Relaxed structures from a DFT study of Sb substituting for Si at the coherent interface of C54 TiSi2(001) with O-terminated α-quartz SiO2(0001)

They can include metastable forms and reference structures, such as a clean host or a free molecule. Learned potentials proposed many of the starting structures, and made any amorphous part.

A slab (O36SbSi52Ti19, net moment 0.7 μB), relaxed in r2SCAN with the first 18 atoms held:
108
Lattice="7.1153 4.1324 0 -7.1577 4.1324 0 0 0 37.04" pbc="T T F"
Si -4.676 4.954 15.169
Si 0.068 4.98 15.175
Si 4.831 4.99 15.181
O -5.15 3.595 15.866
O -0.385 3.609 15.864
O 4.371 3.619 15.863
O 2.377 1.972 16.343
O -2.396 1.996 16.363
O -0.05 6.122 16.351
Ti -0.74 3.095 17.642
Ti 4.021 3.1 17.641
Ti 1.616 7.224 17.646
Si -3.191 1.908 17.869
Si 1.578 1.91 17.852
Si -0.834 6.043 17.862
Si -0.539 0.388 18.054
Si -2.941 4.523 18.057
Si 1.821 4.516 18.051
O -0.459 1.627 6.485
O -2.864 5.767 6.49
O 1.908 5.77 6.486
O -0.681 2.889 7.469
O 4.079 2.896 7.475
O 1.687 7.029 7.472
Si -0.055 1.504 8.045
Si -2.456 5.641 8.049
Si 2.308 5.642 8.047
O 1.453 1.465 8.557
O -0.947 5.594 8.556
O 3.814 5.596 8.562
O -0.905 0.633 9.106
O -3.308 4.774 9.112
O 1.453 4.772 9.104
Si -4.786 4.985 9.725
Si -0.023 4.981 9.72
Si 4.736 4.978 9.725
O -5.323 3.573 10.292
O -0.554 3.565 10.284
O 4.199 3.567 10.294
O -2.349 1.848 10.997
O 2.395 1.858 10.995
O 0.001 5.983 10.993
Si -1.418 3.038 11.55
Si 3.328 3.042 11.557
Si 0.926 7.174 11.555
O 0.027 0.053 12.186
O -2.357 4.189 12.173
O 2.397 4.194 12.187
O -0.422 2.545 12.726
O 4.317 2.538 12.733
O 1.922 6.68 12.729
Si 0.103 1.162 13.361
Si -2.299 5.289 13.355
Si 2.457 5.301 13.364
O 1.61 1.321 13.903
O -0.797 5.473 13.904
O 3.959 5.484 13.914
O -3.164 4.827 14.639
O 1.584 4.858 14.648
O -0.771 0.735 14.651
Ti -4.344 5.247 20.007
Ti 0.415 5.243 20.005
Ti 5.173 5.246 20.005
Si -4.337 2.51 20.061
Si 0.424 2.507 20.054
Si -1.959 3.82 20.086
Si 2.796 3.82 20.088
Si -1.979 6.644 20.058
Si 0.398 7.95 20.084
Ti 0.44 1.107 22.198
Si -1.91 2.491 22.193
Si 2.845 2.495 22.206
Si 0.393 3.845 22.178
Si -4.368 3.853 22.178
Si 5.139 3.858 22.174
Ti -1.964 5.246 22.201
Ti 2.791 5.245 22.204
Si 0.446 6.619 22.194
Si -0.787 1.756 24.323
Ti -3.139 3.19 24.32
Ti 1.605 3.157 24.343
Si -5.495 4.559 24.331
Si -0.727 4.589 24.31
Si 4.016 4.569 24.324
Si -3.2 5.899 24.342
Ti -0.79 7.302 24.306
Si 1.572 5.928 24.352
Si -0.724 0.436 26.41
Si -3.147 1.817 26.438
Ti -0.765 3.203 26.403
Si 1.648 1.733 26.514
Ti -5.514 3.193 26.51
Ti 4.007 3.169 26.464
Si -3.091 4.566 26.5
Si 1.628 4.554 26.456
Si -0.76 5.95 26.496
Si 0.375 2.417 28.444
Si 2.805 3.969 28.527
Ti -1.931 1.128 28.556
Si -1.802 3.988 28.638
Si -1.923 6.517 28.555
Si 2.795 6.489 28.572
Ti -4.269 5.221 28.704
Ti 0.468 5.195 28.657
Sb -0.245 7.678 30.176
Si 1.682 3.067 30.313
Si -3.015 3.043 30.374
Ti -0.626 2.128 30.67

A slab (O36SbSi52Ti19, net moment 1.1 μB), relaxed in r2SCAN with the first 18 atoms held:
108
Lattice="7.1153 4.1324 0 -7.1577 4.1324 0 0 0 37.04" pbc="T T F"
Si -4.676 4.954 15.169
Si 0.068 4.98 15.175
Si 4.831 4.99 15.181
O -5.15 3.595 15.866
O -0.385 3.609 15.864
O 4.371 3.619 15.863
O 2.377 1.972 16.343
O -2.396 1.996 16.363
O -0.05 6.122 16.351
Ti -0.74 3.095 17.642
Ti 4.021 3.1 17.641
Ti 1.616 7.224 17.646
Si -3.191 1.908 17.869
Si 1.578 1.91 17.852
Si -0.834 6.043 17.862
Si -0.539 0.388 18.054
Si -2.941 4.523 18.057
Si 1.821 4.516 18.051
O -0.458 1.626 6.485
O -2.865 5.767 6.491
O 1.908 5.771 6.486
O -0.681 2.888 7.468
O 4.079 2.896 7.476
O 1.686 7.03 7.473
Si -0.055 1.504 8.045
Si -2.457 5.641 8.05
Si 2.308 5.642 8.047
O 1.453 1.465 8.558
O -0.947 5.593 8.555
O 3.814 5.597 8.563
O -0.905 0.632 9.106
O -3.308 4.774 9.113
O 1.453 4.772 9.104
Si -4.786 4.985 9.725
Si -0.024 4.98 9.72
Si 4.736 4.978 9.725
O -5.322 3.572 10.292
O -0.553 3.565 10.285
O 4.198 3.567 10.294
O -2.348 1.848 10.997
O 2.395 1.857 10.996
O 0 5.983 10.992
Si -1.418 3.038 11.551
Si 3.329 3.042 11.558
Si 0.926 7.173 11.555
O 0.027 0.053 12.186
O -2.357 4.189 12.173
O 2.397 4.194 12.188
O -0.423 2.546 12.726
O 4.318 2.539 12.733
O 1.922 6.679 12.729
Si 0.103 1.162 13.361
Si -2.298 5.29 13.355
Si 2.457 5.301 13.365
O 1.61 1.321 13.904
O -0.797 5.472 13.904
O 3.959 5.485 13.915
O -3.164 4.827 14.638
O 1.584 4.858 14.649
O -0.771 0.734 14.65
Ti -4.344 5.245 20.007
Ti 0.413 5.241 20.005
Ti 5.173 5.244 20.007
Si -4.336 2.508 20.061
Si 0.426 2.505 20.055
Si -1.963 3.818 20.087
Si 2.794 3.819 20.088
Si -1.978 6.641 20.06
Si 0.396 7.951 20.085
Ti 0.441 1.107 22.203
Si -1.912 2.486 22.198
Si 2.847 2.491 22.205
Si -4.377 3.85 22.18
Si 0.391 3.848 22.177
Si 5.142 3.854 22.177
Ti -1.968 5.242 22.205
Ti 2.793 5.242 22.206
Si 0.444 6.619 22.194
Si -0.803 1.758 24.322
Ti -3.149 3.181 24.321
Ti 1.606 3.159 24.332
Si -5.495 4.566 24.344
Si -0.737 4.564 24.311
Si 4.02 4.567 24.332
Si -3.2 5.907 24.344
Si 1.568 5.927 24.335
Ti -0.789 7.298 24.314
Si -0.679 0.411 26.436
Ti -0.784 3.185 26.437
Si 1.618 4.562 26.433
Si -0.808 5.906 26.441
Si 3.931 5.933 26.443
Si 1.633 1.789 26.506
Ti 4.013 3.168 26.487
Si -3.132 4.557 26.517
Ti 1.614 7.308 26.522
Ti -1.925 1.15 28.502
Si 0.341 2.426 28.5
Si 2.772 3.992 28.513
Si -1.937 4.024 28.592
Ti 0.447 5.233 28.591
Si -1.781 6.625 28.604
Ti -4.375 5.234 28.716
Si 2.818 6.495 28.671
Si 0.398 7.939 28.709
Si -2.778 2.815 30.414
Ti -0.393 1.187 30.528
Sb 1.522 3.258 30.709

A slab (O36SbSi52Ti19, net moment 0.4 μB), relaxed in r2SCAN with the first 18 atoms held:
108
Lattice="7.1153 4.1324 0 -7.1577 4.1324 0 0 0 37.04" pbc="T T F"
Si -4.676 4.954 15.169
Si 0.068 4.98 15.175
Si 4.831 4.99 15.181
O -5.15 3.595 15.866
O -0.385 3.609 15.864
O 4.371 3.619 15.863
O 2.377 1.972 16.343
O -2.396 1.996 16.363
O -0.05 6.122 16.351
Ti -0.74 3.095 17.642
Ti 4.021 3.1 17.641
Ti 1.616 7.224 17.646
Si -3.191 1.908 17.869
Si 1.578 1.91 17.852
Si -0.834 6.043 17.862
Si -0.539 0.388 18.054
Si -2.941 4.523 18.057
Si 1.821 4.516 18.051
O -0.458 1.627 6.485
O -2.864 5.767 6.491
O 1.908 5.771 6.487
O -0.681 2.888 7.469
O 4.079 2.896 7.476
O 1.686 7.03 7.473
Si -0.055 1.504 8.045
Si -2.457 5.641 8.05
Si 2.308 5.643 8.048
O 1.452 1.466 8.558
O -0.948 5.593 8.556
O 3.814 5.598 8.563
O -0.906 0.632 9.106
O -3.309 4.774 9.113
O 1.453 4.774 9.105
Si -4.786 4.985 9.726
Si -0.024 4.981 9.72
Si 4.735 4.978 9.726
O -5.323 3.573 10.292
O -0.554 3.565 10.285
O 4.198 3.567 10.294
O -2.348 1.848 10.998
O 2.395 1.857 10.997
O -0.001 5.984 10.993
Si -1.418 3.039 11.551
Si 3.329 3.042 11.558
Si 0.926 7.174 11.555
O 0.027 0.054 12.186
O -2.357 4.189 12.173
O 2.397 4.194 12.188
O -0.422 2.546 12.727
O 4.318 2.539 12.733
O 1.922 6.679 12.729
Si 0.103 1.163 13.361
Si -2.299 5.29 13.355
Si 2.457 5.301 13.365
O 1.61 1.321 13.904
O -0.797 5.472 13.904
O 3.959 5.485 13.915
O -3.164 4.827 14.639
O 1.584 4.858 14.649
O -0.771 0.734 14.651
Ti -4.343 5.245 20.007
Ti 0.416 5.241 20.004
Ti 5.174 5.245 20.007
Si -4.337 2.507 20.062
Si 0.427 2.51 20.058
Si -1.958 3.818 20.087
Si 2.796 3.819 20.089
Si -1.979 6.642 20.057
Si 0.397 7.949 20.085
Ti 0.441 1.101 22.203
Si -1.912 2.49 22.196
Si 2.844 2.492 22.206
Si -4.369 3.848 22.184
Si 0.391 3.846 22.177
Si 5.144 3.856 22.177
Ti -1.965 5.246 22.2
Ti 2.796 5.242 22.207
Si 0.454 6.614 22.195
Si -0.792 1.739 24.311
Ti -3.138 3.191 24.331
Ti 1.604 3.159 24.334
Si -5.487 4.567 24.346
Si -0.734 4.605 24.324
Si 4.012 4.556 24.34
Si -3.199 5.912 24.335
Si 1.567 5.914 24.349
Ti -0.784 7.296 24.306
Ti -0.798 3.162 26.362
Si 3.929 5.937 26.437
Si 1.629 1.787 26.498
Ti 4 3.162 26.484
Si 1.614 4.544 26.487
Si 6.387 4.501 26.472
Si -3.138 4.597 26.532
Si -0.813 5.905 26.469
Ti 1.602 7.309 26.522
Si 0.311 2.504 28.442
Ti -1.943 1.171 28.523
Si -1.885 4.001 28.483
Si 2.829 3.938 28.587
Si -6.688 3.977 28.643
Si 2.855 6.486 28.614
Ti -4.402 5.272 28.711
Ti 0.403 5.263 28.661
Si 1.504 3.195 30.338
Si -2.803 2.965 30.368
Sb -1.111 7.095 30.401
Ti -0.352 1.476 30.591
